Relaxed structures from a DFT study of CH adsorbed on Si-terminated TiSi(210) (axes b < c < a)

They can include metastable forms and reference structures, such as a clean host or a free molecule. Learned potentials proposed many of the starting structures, and made any amorphous part.

A slab (CHSi32Ti32), relaxed in rev-vdW-DF2 with the first 36 atoms held:
66
Lattice="10.9641 0 0 -4.5495 8.8918 0 0 0 22.5" pbc="T T F"
Si -0.157 1.901 6
Si 4.657 3.206 6
Si -2.432 6.347 6
Si 2.382 7.652 6
Ti 2.087 3.151 6.142
Ti 6.984 4.295 6.142
Ti -0.188 7.597 6.142
Ti 4.709 8.741 6.142
Ti 1.447 0.019 6.636
Ti 6.344 1.162 6.636
Ti -0.828 4.465 6.636
Ti 4.069 5.608 6.636
Si 3.774 1.107 6.778
Si 8.588 2.413 6.778
Si 1.499 5.553 6.778
Si 6.313 6.859 6.778
Si 8.401 0.67 8.426
Si 2.251 1.975 8.426
Si 6.126 5.116 8.426
Si -0.024 6.421 8.426
Ti -0.319 1.92 8.568
Ti 4.578 3.064 8.568
Ti -2.594 6.366 8.568
Ti 2.303 7.51 8.568
Ti 7.73 3.234 9.062
Ti 1.663 4.377 9.062
Ti 5.455 7.68 9.062
Ti -0.612 8.823 9.062
Si 6.182 1.181 9.204
Si -0.907 4.322 9.204
Si 3.907 5.627 9.204
Si -3.182 8.768 9.204
Si -0.155 0.744 10.852
Si 3.72 3.885 10.852
Si -2.43 5.19 10.852
Si 1.445 8.331 10.852
Ti 8.233 0.707 11.034
Ti 2.178 1.819 11.032
Ti 5.955 5.142 11.031
Ti -0.105 6.269 11.044
Ti 5.317 1.999 11.507
Ti -0.758 3.136 11.531
Ti 3.044 6.438 11.501
Ti -3.021 7.573 11.505
Si 7.615 3.14 11.636
Si 1.515 4.346 11.625
Si 5.345 7.585 11.609
Si -0.759 8.788 11.625
Ti 3.603 3.928 13.35
Ti -2.508 5.096 13.339
Ti -0.244 0.669 13.422
Si 3.873 8.324 13.443
Ti 1.302 8.361 13.354
Si 1.346 2.742 13.478
Si 6.166 3.933 13.524
Si -0.972 7.171 13.529
Ti 2.949 0.831 13.771
Ti 7.884 1.912 13.828
Ti 0.686 5.291 13.78
Ti 5.594 6.362 13.756
Si 5.232 1.84 14.191
Si 2.972 6.283 14.194
Si -3.214 7.646 14.188
Si -0.885 3.286 14.267
C 9.542 1.615 14.939
H 9.687 1.254 15.967

A slab (CHSi32Ti32), relaxed in rev-vdW-DF2 with the first 36 atoms held:
66
Lattice="10.9641 0 0 -4.5495 8.8918 0 0 0 22.5" pbc="T T F"
Si -0.157 1.901 6
Si 4.657 3.206 6
Si -2.432 6.347 6
Si 2.382 7.652 6
Ti 2.087 3.151 6.142
Ti 6.984 4.295 6.142
Ti -0.188 7.597 6.142
Ti 4.709 8.741 6.142
Ti 1.447 0.019 6.636
Ti 6.344 1.162 6.636
Ti -0.828 4.465 6.636
Ti 4.069 5.608 6.636
Si 3.774 1.107 6.778
Si 8.588 2.413 6.778
Si 1.499 5.553 6.778
Si 6.313 6.859 6.778
Si 8.401 0.67 8.426
Si 2.251 1.975 8.426
Si 6.126 5.116 8.426
Si -0.024 6.421 8.426
Ti -0.319 1.92 8.568
Ti 4.578 3.064 8.568
Ti -2.594 6.366 8.568
Ti 2.303 7.51 8.568
Ti 7.73 3.234 9.062
Ti 1.663 4.377 9.062
Ti 5.455 7.68 9.062
Ti -0.612 8.823 9.062
Si 6.182 1.181 9.204
Si -0.907 4.322 9.204
Si 3.907 5.627 9.204
Si -3.182 8.768 9.204
Si -0.155 0.744 10.852
Si 3.72 3.885 10.852
Si -2.43 5.19 10.852
Si 1.445 8.331 10.852
Ti 8.227 0.694 11.037
Ti 2.178 1.818 11.034
Ti 5.943 5.13 11.043
Ti -0.102 6.27 11.044
Ti 5.326 1.998 11.498
Ti -0.75 3.144 11.508
Ti 3.051 6.441 11.529
Ti -3.015 7.595 11.508
Si 7.627 3.13 11.616
Si 1.513 4.351 11.617
Si 5.358 7.577 11.625
Si -0.751 8.795 11.624
Ti -0.212 0.643 13.352
Ti 3.565 3.953 13.399
Ti -2.47 5.08 13.352
Ti 1.311 8.396 13.363
Si 1.291 2.721 13.505
Si 6.216 3.898 13.47
Si -0.963 7.187 13.53
Si 3.91 8.401 13.476
Ti 2.937 0.833 13.761
Ti 7.857 1.907 13.776
Ti 0.626 5.261 13.751
Ti 5.562 6.366 13.816
Si 5.239 1.848 14.187
Si -0.945 3.178 14.188
Si 2.887 6.353 14.226
Si -3.2 7.647 14.19
C 4.265 5.236 14.915
H 4.338 4.902 15.96

A slab (CHSi32Ti32), relaxed in rev-vdW-DF2 with the first 36 atoms held:
66
Lattice="10.9641 0 0 -4.5495 8.8918 0 0 0 22.5" pbc="T T F"
Si -0.157 1.901 6
Si 4.657 3.206 6
Si -2.432 6.347 6
Si 2.382 7.652 6
Ti 2.087 3.151 6.142
Ti 6.984 4.295 6.142
Ti -0.188 7.597 6.142
Ti 4.709 8.741 6.142
Ti 1.447 0.019 6.636
Ti 6.344 1.162 6.636
Ti -0.828 4.465 6.636
Ti 4.069 5.608 6.636
Si 3.774 1.107 6.778
Si 8.588 2.413 6.778
Si 1.499 5.553 6.778
Si 6.313 6.859 6.778
Si 8.401 0.67 8.426
Si 2.251 1.975 8.426
Si 6.126 5.116 8.426
Si -0.024 6.421 8.426
Ti -0.319 1.92 8.568
Ti 4.578 3.064 8.568
Ti -2.594 6.366 8.568
Ti 2.303 7.51 8.568
Ti 7.73 3.234 9.062
Ti 1.663 4.377 9.062
Ti 5.455 7.68 9.062
Ti -0.612 8.823 9.062
Si 6.182 1.181 9.204
Si -0.907 4.322 9.204
Si 3.907 5.627 9.204
Si -3.182 8.768 9.204
Si -0.155 0.744 10.852
Si 3.72 3.885 10.852
Si -2.43 5.19 10.852
Si 1.445 8.331 10.852
Ti 8.224 0.698 11.035
Ti 5.953 5.144 11.039
Ti -0.114 6.277 11.014
Ti 2.168 1.823 11.063
Ti 5.323 1.982 11.495
Ti -0.752 3.145 11.513
Ti 3.035 6.438 11.533
Ti -3.039 7.586 11.51
Si 7.615 3.135 11.622
Si 1.513 4.341 11.599
Si 5.333 7.586 11.629
Si -0.762 8.783 11.622
Ti -0.225 0.648 13.372
Ti 3.603 3.858 13.379
Ti -2.516 5.075 13.356
Ti 1.317 8.296 13.358
Si 6.184 3.888 13.524
Si -1.024 7.192 13.523
Si 3.909 8.358 13.507
Si 1.295 2.746 13.608
Ti 0.599 5.281 13.701
Ti 2.913 0.809 13.753
Ti 7.846 1.877 13.76
Ti 5.548 6.323 13.765
Si 5.235 1.78 14.162
Si -0.998 3.172 14.174
Si 2.927 6.217 14.215
Si -3.253 7.627 14.191
C 2.107 4.35 14.743
H 2.159 4.112 15.817
